Relaxed point defects in In3AsTeSe2 (Cm)

Each is one defect in a periodic cell, named by the atoms that it adds and removes. Nearby atoms may have rearranged, and its site needn't be the most stable one. Unless it was free, the lattice is the bulk crystal's, which may come from another functional.

One In vacancy (As9In26Se18Te9, net moment 1 μB), relaxed in r2SCAN+rVV10:
62
Lattice="0 -12.7209 0 -8.1837 19.0813 7.3982 -12.6487 0 -7.3369" pbc="T T T"
Te -14.265 -0.052 -5.203
Te -14.289 -4.285 -5.08
Te -14.299 4.168 -5.066
In -13.376 -2.073 -3.596
In -13.341 1.963 -3.611
In -6.38 -8.494 -3.508
In -6.294 -4.245 -3.487
In -6.334 -0.037 -3.513
In -13.501 6.298 -3.445
Se -10.88 -6.419 -3.211
Se -10.769 -2.18 -3.239
Se -10.741 2.05 -3.222
In -17.574 6.131 -1.815
In -10.351 -4.29 -1.65
In -17.222 1.974 -1.734
In -17.261 10.487 -1.671
In -3.335 -10.566 -1.569
In -3.345 -6.336 -1.554
In -10.319 -0.074 -1.643
In -10.369 4.182 -1.642
In -3.23 -1.941 -1.514
As -7.713 -4.293 -1.293
As -7.694 -0.087 -1.293
As -14.629 2.03 -1.334
As -7.745 4.19 -1.287
As -14.659 10.529 -1.316
As -14.934 6.273 -1.22
Se -19.871 5.995 -0.342
In -6.851 -2.194 0.046
In -6.921 2.052 0.011
In -13.917 4.163 0.012
In -6.914 6.305 0.035
In -13.923 8.401 0.018
In -13.856 12.645 0.03
In -20.746 10.496 0.099
In -20.658 14.753 0.152
Se -11.398 -0.121 0.649
Se -11.463 4.187 0.641
Se -11.462 8.326 0.626
Se -18.179 14.91 0.613
Se -4.472 -6.38 0.706
Se -4.396 -2.11 0.721
Se -4.482 2.081 0.685
Se -18.272 10.401 0.655
Te -8.71 1.987 2.234
Te -8.638 6.277 2.285
Te -8.648 10.513 2.256
Te -15.524 8.439 2.36
Te -15.498 12.728 2.358
Te -15.514 16.926 2.359
In -7.597 4.083 3.663
In -7.68 12.627 3.816
Se -5.003 4.024 3.896
In -7.707 8.419 3.855
Se -5.079 -0.137 4.053
Se -5.095 8.382 4.054
Se -11.92 6.403 4.189
Se -11.967 10.637 4.22
Se -11.875 14.939 4.312
As -8.897 12.67 6.124
As -8.636 16.958 6.078
As -8.894 8.322 6.168
